Relaxed crystal structures

KTiCd5 (P4/nmm), relaxed in r2SCAN:
{"group": "P4/nmm", "origin": 2, "cell": {"a": 4.138, "c": 21.618}, "sites": [["K", "2c", 0.25, 0.25, 0.358], ["Ti", "2a", 0.75, 0.25, 0], ["Cd", "2c", 0.25, 0.25, 0.1005], ["Cd", "2c", 0.25, 0.25, 0.5203], ["Cd", "2c", 0.25, 0.25, 0.9], ["Cd", "4f", 0.75, 0.25, 0.2144]]}

KTiCd5 (P21/m), relaxed in r2SCAN:
{"group": "P2_1/m", "cell": {"a": 7.803, "b": 4.979, "c": 10.835, "beta": 110.19}, "sites": [["Ti", "2a", 0, 0, 0], ["Cd", "2e", 0.3689, 0.25, 0.0907], ["Cd", "2e", 0.135, 0.25, 0.2778], ["Cd", "2e", 0.0999, 0.25, 0.774], ["Cd", "2e", 0.7191, 0.25, 0.091], ["Cd", "2e", 0.68, 0.25, 0.7759], ["K", "2e", 0.7132, 0.25, 0.4318]]}

KTiCd5 (Pmma), no spin, relaxed in r2SCAN:
{"group": "Pmma", "cell": {"a": 3.667, "b": 4.506, "c": 44.193}, "sites": [["Ti", "2e", 0.25, 0, 0.022], ["Ti", "2f", 0.75, 0.5, 0.022], ["Cd", "2e", 0.75, 0, 0.0756], ["Cd", "2f", 0.25, 0.5, 0.0747], ["Cd", "2e", 0.25, 0, 0.1363], ["Cd", "2f", 0.75, 0.5, 0.1308], ["K", "2f", 0.25, 0.5, 0.2042], ["Cd", "2e", 0.75, 0, 0.2632], ["Cd", "2f", 0.25, 0.5, 0.2842], ["K", "2e", 0.75, 0, 0.3425], ["Cd", "2e", 0.25, 0, 0.4149], ["Cd", "2f", 0.75, 0.5, 0.4089], ["Cd", "2e", 0.75, 0, 0.472], ["Cd", "2f", 0.25, 0.5, 0.4705]]}

KTiCd5 (P4/nmm), relaxed in r2SCAN:
{"group": "P4/nmm", "origin": 2, "cell": {"a": 4.428, "c": 17.614}, "sites": [["Ti", "2c", 0.25, 0.25, 0.0009], ["Cd", "4f", 0.75, 0.25, 0.1151], ["Cd", "2c", 0.25, 0.25, 0.2247], ["Cd", "2c", 0.25, 0.25, 0.3892], ["K", "2c", 0.25, 0.25, 0.6927], ["Cd", "2b", 0.75, 0.25, 0.5]]}

KTiCd5 (P3m1), relaxed in r2SCAN:
{"group": "P3m1", "cell": {"a": 6.097, "c": 36.911}, "sites": [["Ti", "1a", 0, 0, 0.9688], ["Ti", "3d", 0.5058, 0.4942, 0.9716], ["Cd", "1b", "1/3", "2/3", 0.0348], ["Ti", "3d", 0.8358, 0.1642, 0.0289], ["Cd", "1a", 0, 0, 0.0913], ["Cd", "3d", 0.5029, 0.4971, 0.1012], ["Cd", "1b", "1/3", "2/3", 0.1677], ["Cd", "1c", "2/3", "1/3", 0.1684], ["K", "1a", 0, 0, 0.1796], ["Cd", "3d", 0.4997, 0.5003, 0.2344], ["Cd", "1b", "1/3", "2/3", 0.2998], ["Cd", "1c", "2/3", "1/3", 0.2996], ["K", "1a", 0, 0, 0.301], ["Cd", "3d", 0.5004, 0.4996, 0.3656], ["Cd", "1b", "1/3", "2/3", 0.4306], ["Cd", "1c", "2/3", "1/3", 0.4311], ["K", "1a", 0, 0, 0.4316], ["Cd", "3d", 0.4995, 0.5005, 0.4975], ["K", "1a", 0, 0, 0.5493], ["Cd", "1c", "2/3", "1/3", 0.5662], ["K", "1b", "1/3", "2/3", 0.5837], ["Cd", "3d", 0.8338, 0.1662, 0.6356], ["K", "1b", "1/3", "2/3", 0.7009], ["Cd", "1a", 0, 0, 0.7032], ["Cd", "1c", "2/3", "1/3", 0.7024], ["Cd", "3d", 0.8324, 0.1676, 0.7683], ["K", "1b", "1/3", "2/3", 0.8221], ["Cd", "1a", 0, 0, 0.8354], ["Cd", "1c", "2/3", "1/3", 0.8357], ["Cd", "3d", 0.8319, 0.1681, 0.9017], ["Cd", "1b", "1/3", "2/3", 0.9114]]}

KTiCd5 (P3m1), relaxed in r2SCAN:
{"group": "P3m1", "cell": {"a": 6.078, "c": 58.553}, "sites": [["Cd", "1a", 0, 0, 0], ["Ti", "3d", 0.5096, 0.4904, -0.0018], ["Ti", "1c", "2/3", "1/3", 0.0379], ["Ti", "3d", 0.1787, 0.8213, 0.0369], ["Ti", "1c", "2/3", "1/3", 0.9586], ["Ti", "3d", 0.1602, 0.8398, 0.9609], ["Cd", "1a", 0, 0, 0.0739], ["Cd", "3d", 0.4991, 0.5009, 0.0806], ["Cd", "1b", "1/3", "2/3", 0.1224], ["Cd", "1c", "2/3", "1/3", 0.1226], ["K", "1a", 0, 0, 0.13], ["Cd", "3d", 0.4999, 0.5001, 0.1646], ["K", "1a", 0, 0, 0.2067], ["Cd", "1b", "1/3", "2/3", 0.2061], ["Cd", "1c", "2/3", "1/3", 0.2061], ["Cd", "3d", 0.4999, 0.5001, 0.2476], ["K", "1a", 0, 0, 0.2889], ["Cd", "1b", "1/3", "2/3", 0.2891], ["Cd", "1c", "2/3", "1/3", 0.2889], ["Cd", "3d", 0.5003, 0.4997, 0.3302], ["K", "1a", 0, 0, 0.3717], ["Cd", "1b", "1/3", "2/3", 0.3714], ["Cd", "1c", "2/3", "1/3", 0.3713], ["Cd", "3d", 0.5007, 0.4993, 0.4129], ["K", "1a", 0, 0, 0.4546], ["Cd", "1b", "1/3", "2/3", 0.4539], ["Cd", "1c", "2/3", "1/3", 0.4543], ["Cd", "3d", 0.4996, 0.5004, 0.4963], ["K", "1a", 0, 0, 0.5291], ["Cd", "1c", "2/3", "1/3", 0.54], ["K", "1b", "1/3", "2/3", 0.5507], ["Cd", "3d", 0.8338, 0.1662, 0.5835], ["K", "1b", "1/3", "2/3", 0.6252], ["Cd", "1a", 0, 0, 0.6259], ["Cd", "1c", "2/3", "1/3", 0.6255], ["Cd", "3d", 0.8326, 0.1674, 0.667], ["K", "1b", "1/3", "2/3", 0.7081], ["Cd", "1a", 0, 0, 0.7084], ["Cd", "1c", "2/3", "1/3", 0.7085], ["Cd", "3d", 0.8331, 0.1669, 0.7497], ["K", "1b", "1/3", "2/3", 0.7905], ["Cd", "1a", 0, 0, 0.7911], ["Cd", "1c", "2/3", "1/3", 0.7912], ["Cd", "3d", 0.8334, 0.1666, 0.8326], ["K", "1b", "1/3", "2/3", 0.8669], ["Cd", "1a", 0, 0, 0.8748], ["Cd", "1c", "2/3", "1/3", 0.8747], ["Cd", "3d", 0.8349, 0.1651, 0.9167], ["Cd", "1b", "1/3", "2/3", 0.923]]}

KCd5 (P6/mmm), no spin, relaxed in r2SCAN:
{"group": "P6/mmm", "cell": {"a": 6.119, "c": 4.818}, "sites": [["K", "1a", 0, 0, 0], ["Cd", "2c", "1/3", "2/3", 0], ["Cd", "3g", 0.5, 0, 0.5]]}

KTiCd5 (P-1), relaxed in r2SCAN:
{"group": "P-1", "cell": {"a": 6.626, "b": 6.36, "c": 46.215, "alpha": 80.13, "beta": 76.12, "gamma": 87.84}, "sites": [["Cd", "2i", 0.5151, 0.2078, 0.509], ["Cd", "2i", 0.4587, 0.2262, 0.5725], ["Cd", "2i", 0.4693, 0.2452, 0.6341], ["Cd", "2i", 0.4519, 0.2617, 0.6982], ["Cd", "2i", 0.393, 0.2673, 0.765], ["Cd", "2i", 0.7966, 0.5303, 0.521], ["Cd", "2i", 0.7789, 0.4984, 0.5849], ["Cd", "2i", 0.7562, 0.5431, 0.6477], ["Cd", "2i", 0.7397, 0.5602, 0.7119], ["Cd", "2i", 0.6726, 0.554, 0.7799], ["Cd", "2i", 0.1916, 0.5142, 0.5403], ["Cd", "2i", 0.1678, 0.5459, 0.6032], ["Cd", "2i", 0.1491, 0.5154, 0.6669], ["Cd", "2i", 0.1359, 0.5725, 0.7279], ["Cd", "2i", 0.0696, 0.5456, 0.7927], ["Cd", "2i", 0.4856, 0.8032, 0.5538], ["Cd", "2i", 0.4851, 0.8233, 0.6153], ["Cd", "2i", 0.4325, 0.8406, 0.6781], ["Cd", "2i", 0.438, 0.858, 0.7398], ["Cd", "2i", 0.3379, 0.8489, 0.8053], ["K", "2i", -0.0191, 0.0154, 0.5493], ["K", "2i", -0.0384, 0.0337, 0.6486], ["K", "2i", -0.0864, 0.0619, 0.7516], ["K", "2i", -0.2263, 0.8166, 0.8518], ["K", "2i", 0.3139, 0.305, 0.852], ["Cd", "2i", 0.8713, 0.8379, 0.9262], ["Cd", "2i", 0.0665, 0.236, 0.9278], ["Cd", "2i", 0.2739, 0.6396, 0.9245], ["Cd", "2i", 0.4721, 0.0378, 0.9253], ["Cd", "2i", 0.6708, 0.4356, 0.9256], ["Ti", "2i", 0.2863, 0.276, 0.9782], ["Ti", "2i", 0.4854, 0.6752, 0.9782], ["Ti", "2i", 0.6841, 0.0752, 0.9785], ["Ti", "2i", 0.8851, 0.4771, 0.9782], ["Ti", "2i", 0.0863, 0.8745, 0.9783]]}

KTiCd5 (P1), relaxed in r2SCAN:
{"group": "P1", "cell": {"a": 6.6, "b": 6.511, "c": 42.356, "alpha": 81.27, "beta": 77.53, "gamma": 88.18}, "sites": [["Cd", "1a", 0.515, 0.208, 0.4695], ["Cd", "1a", 0.4889, 0.2315, 0.538], ["Cd", "1a", 0.4903, 0.2563, 0.6057], ["Cd", "1a", 0.5021, 0.2799, 0.6738], ["Cd", "1a", 0.4909, 0.3002, 0.7469], ["Cd", "1a", 0.8042, 0.5107, 0.4835], ["Cd", "1a", 0.8009, 0.5136, 0.5521], ["Cd", "1a", 0.7949, 0.5456, 0.6202], ["Cd", "1a", 0.7804, 0.5846, 0.6894], ["Cd", "1a", 0.7706, 0.6307, 0.759], ["Cd", "1a", 0.2107, 0.5179, 0.5034], ["Cd", "1a", 0.2058, 0.5534, 0.5709], ["Cd", "1a", 0.1981, 0.5576, 0.6394], ["Cd", "1a", 0.1925, 0.5636, 0.708], ["Cd", "1a", 0.1805, 0.6183, 0.775], ["Cd", "1a", 0.5141, 0.8118, 0.5174], ["Cd", "1a", 0.52, 0.8355, 0.5849], ["Cd", "1a", 0.4922, 0.8588, 0.6531], ["Cd", "1a", 0.4681, 0.8929, 0.7213], ["Cd", "1a", 0.4511, 0.8911, 0.7931], ["Cd", "1a", 0.4982, 0.7902, 0.4502], ["Cd", "1a", 0.5015, 0.7657, 0.3825], ["Cd", "1a", 0.5268, 0.7406, 0.3144], ["Cd", "1a", 0.536, 0.7109, 0.2472], ["Cd", "1a", 0.5295, 0.6909, 0.1797], ["Cd", "1a", 0.2153, 0.4747, 0.4366], ["Cd", "1a", 0.2174, 0.4573, 0.3687], ["Cd", "1a", 0.22, 0.4539, 0.2997], ["Cd", "1a", 0.2283, 0.4314, 0.2296], ["Cd", "1a", 0.2695, 0.4115, 0.155], ["Cd", "1a", 0.8072, 0.5008, 0.4152], ["Cd", "1a", 0.8106, 0.4626, 0.3479], ["Cd", "1a", 0.8212, 0.4168, 0.2803], ["Cd", "1a", 0.831, 0.4091, 0.2114], ["Cd", "1a", 0.8244, 0.426, 0.1426], ["Cd", "1a", 0.5274, 0.1834, 0.4013], ["Cd", "1a", 0.5132, 0.1621, 0.3342], ["Cd", "1a", 0.5, 0.1379, 0.2677], ["Cd", "1a", 0.5247, 0.1161, 0.2004], ["Cd", "1a", 0.5762, 0.062, 0.135], ["K", "1a", 0.0379, 0.9029, 0.1642], ["K", "1a", 0.0209, 0.9242, 0.2531], ["K", "1a", 0.0158, 0.9568, 0.3413], ["K", "1a", 0.0109, 0.9878, 0.4289], ["K", "1a", 1.0048, 0.0184, 0.5167], ["K", "1a", 1.0016, 0.0479, 0.6046], ["K", "1a", 0.9905, 0.0763, 0.6922], ["K", "1a", 0.9606, 0.1261, 0.7802], ["K", "1a", 0.8381, 0.6967, 0.8519], ["K", "1a", 0.3652, 0.3155, 0.845], ["Cd", "1a", 0.6758, 0.8526, 0.9289], ["Cd", "1a", -0.1199, 0.2515, 0.9257], ["Cd", "1a", 0.0802, 0.6483, 0.927], ["Cd", "1a", 0.2759, 0.0482, 0.9283], ["Cd", "1a", 0.4784, 0.4482, 0.9276], ["Ti", "1a", 0.101, 0.2954, 0.9837], ["Ti", "1a", 0.3012, 0.6969, 0.9836], ["Ti", "1a", 0.502, 0.0979, 0.984], ["Ti", "1a", 0.7032, 0.4957, 0.9834], ["Ti", "1a", -0.0976, -0.1025, 0.9834], ["Ti", "1a", 0.5387, 0.7493, 0.0306], ["Ti", "1a", 0.3372, 0.3555, 0.0302], ["Ti", "1a", 0.1387, -0.0496, 0.0312], ["Ti", "1a", -0.062, 0.5539, 0.0304], ["Ti", "1a", 0.7399, 0.1534, 0.03], ["Cd", "1a", -0.0326, 0.2007, 0.0856], ["Cd", "1a", 0.7645, 0.7946, 0.0878], ["Cd", "1a", 0.5597, 0.408, 0.0855], ["Cd", "1a", 0.3657, 0.001, 0.0837], ["Cd", "1a", 0.1638, 0.6008, 0.0886]]}

KTiCd5 (P-1), relaxed in r2SCAN:
{"group": "P-1", "cell": {"a": 6.602, "b": 6.569, "c": 41.771, "alpha": 80.48, "beta": 79.11, "gamma": 88.55}, "sites": [["Cd", "2i", 0.3288, 0.3968, 0.451], ["Cd", "2i", 0.3389, 0.4153, 0.3774], ["Cd", "2i", 0.3452, 0.388, 0.3087], ["Cd", "2i", 0.3624, 0.3654, 0.2402], ["Cd", "2i", 0.3417, 0.3494, 0.1718], ["Cd", "2i", 1.0512, 0.1414, 0.4286], ["Cd", "2i", 1.0574, 0.0893, 0.3618], ["Cd", "2i", 0.0507, 0.0847, 0.293], ["Cd", "2i", 0.0446, 0.0894, 0.2224], ["Cd", "2i", 0.0728, 0.0748, 0.1477], ["Cd", "2i", 0.6396, 0.1404, 0.4138], ["Cd", "2i", 0.641, 0.1151, 0.3433], ["Cd", "2i", 0.6455, 0.0721, 0.2741], ["Cd", "2i", 0.6421, 0.0548, 0.2051], ["Cd", "2i", 0.6286, 0.0878, 0.1357], ["Cd", "2i", 0.3556, 0.8148, 0.402], ["Cd", "2i", 0.364, 0.8052, 0.3289], ["Cd", "2i", 0.332, 0.7868, 0.2613], ["Cd", "2i", 0.3203, 0.7701, 0.1944], ["Cd", "2i", 0.3797, 0.7289, 0.1282], ["K", "2i", 0.8412, 0.5632, 0.1613], ["K", "2i", 0.8453, 0.5773, 0.2569], ["K", "2i", 0.853, 0.6041, 0.3502], ["K", "2i", 0.8291, 0.6343, 0.4442], ["K", "2i", 0.7193, 1.1524, 0.5078], ["Ti", "2i", 0.3227, 0.4232, 0.0235], ["Ti", "2i", 0.121, 0.0293, 0.0232], ["Ti", "2i", 0.9227, 0.6232, 0.0242], ["Ti", "2i", 0.7231, 0.2278, 0.0233], ["Ti", "2i", 0.5229, 0.8269, 0.0234], ["Cd", "2i", 0.7622, 0.869, 0.0789], ["Cd", "2i", 0.5587, 0.4623, 0.0815], ["Cd", "2i", 0.3541, 0.078, 0.0787], ["Cd", "2i", 0.1573, 0.6691, 0.0774], ["Cd", "2i", 0.9589, 0.2698, 0.0815]]}

KTiCd5 (P-1), relaxed in r2SCAN:
{"group": "P-1", "cell": {"a": 6.611, "b": 6.602, "c": 39.182, "alpha": 79.39, "beta": 77.16, "gamma": 88.33}, "sites": [["Cd", "2i", 0.4935, 0.7925, 0.4894], ["Cd", "2i", 0.5009, 0.7806, 0.4147], ["Cd", "2i", 0.506, 0.7681, 0.3401], ["Cd", "2i", 0.5201, 0.7553, 0.2653], ["Cd", "2i", 0.5179, 0.7335, 0.1904], ["Cd", "2i", 0.2083, 0.4873, 0.474], ["Cd", "2i", 0.2145, 0.4774, 0.3992], ["Cd", "2i", 0.2209, 0.4643, 0.324], ["Cd", "2i", 0.227, 0.4586, 0.2475], ["Cd", "2i", 0.2611, 0.4519, 0.1638], ["Cd", "2i", 0.7978, 0.5009, 0.4513], ["Cd", "2i", 0.804, 0.4902, 0.3765], ["Cd", "2i", 0.8145, 0.4761, 0.3012], ["Cd", "2i", 0.8242, 0.4701, 0.2255], ["Cd", "2i", 0.8149, 0.4582, 0.1497], ["Cd", "2i", 0.5115, 0.1964, 0.4357], ["Cd", "2i", 0.5184, 0.1857, 0.3608], ["Cd", "2i", 0.5219, 0.1751, 0.2864], ["Cd", "2i", 0.5369, 0.1639, 0.2123], ["Cd", "2i", 0.5443, 0.1119, 0.1411], ["K", "2i", 0.0242, 0.9286, 0.1561], ["K", "2i", 1.0349, 0.9721, 0.2302], ["K", "2i", 0.0144, 0.9679, 0.308], ["K", "2i", 1.0104, 0.9837, 0.3847], ["K", "2i", 0.003, 0.9937, 0.4616], ["Ti", "2i", 0.5186, 0.8181, 0.0254], ["Ti", "2i", 0.3154, 0.4271, 0.0252], ["Ti", "2i", 0.117, 0.0196, 0.0263], ["Ti", "2i", 0.9165, 0.627, 0.0253], ["Ti", "2i", 0.7216, 0.2243, 0.0245], ["Cd", "2i", 0.9414, 0.2642, 0.0842], ["Cd", "2i", 0.74, 0.8527, 0.0885], ["Cd", "2i", 0.5362, 0.4662, 0.0858], ["Cd", "2i", 0.3521, 0.0654, 0.0809], ["Cd", "2i", 0.1413, 0.6548, 0.0873]]}

KTiCd5 (P-1), relaxed in r2SCAN:
{"group": "P-1", "cell": {"a": 2.932, "b": 9.028, "c": 36.807, "alpha": 89.98, "beta": 87.56, "gamma": 89.41}, "sites": [["K", "2i", 0.3127, 0.2504, 0.437], ["K", "2i", 0.3336, 0.249, 0.6889], ["K", "2i", -0.17, 0.7498, 0.8168], ["Ti", "2i", 0.2614, 0.0848, 0.9748], ["Ti", "2i", 0.2638, 0.75, 0.9731], ["Ti", "2i", 0.2669, 0.4151, 0.9748], ["Cd", "2i", 0.0831, 0.3958, 0.778], ["Cd", "2i", 0.1396, 0.8953, 0.7264], ["Cd", "2i", 0.2404, 0.0825, 0.8518], ["Cd", "2i", 0.1677, 0.603, 0.6521], ["Cd", "2i", 0.1828, 0.4139, 0.088], ["Cd", "2i", 0.1962, 0.0986, 0.5993], ["Cd", "2i", 0.2044, 0.7502, 0.0856], ["Cd", "2i", 0.2236, 0.0862, 0.0881], ["Cd", "2i", 0.2356, 0.4006, 0.527], ["Cd", "2i", 0.2599, 0.8949, 0.4743], ["Cd", "2i", 0.2965, 0.6057, 0.3996], ["Cd", "2i", 0.3187, 0.1019, 0.3471], ["Cd", "2i", 0.3684, 0.3999, 0.2741], ["Cd", "2i", 0.3676, 0.8964, 0.2225], ["Cd", "2i", 0.4073, 0.4169, 0.852]]}
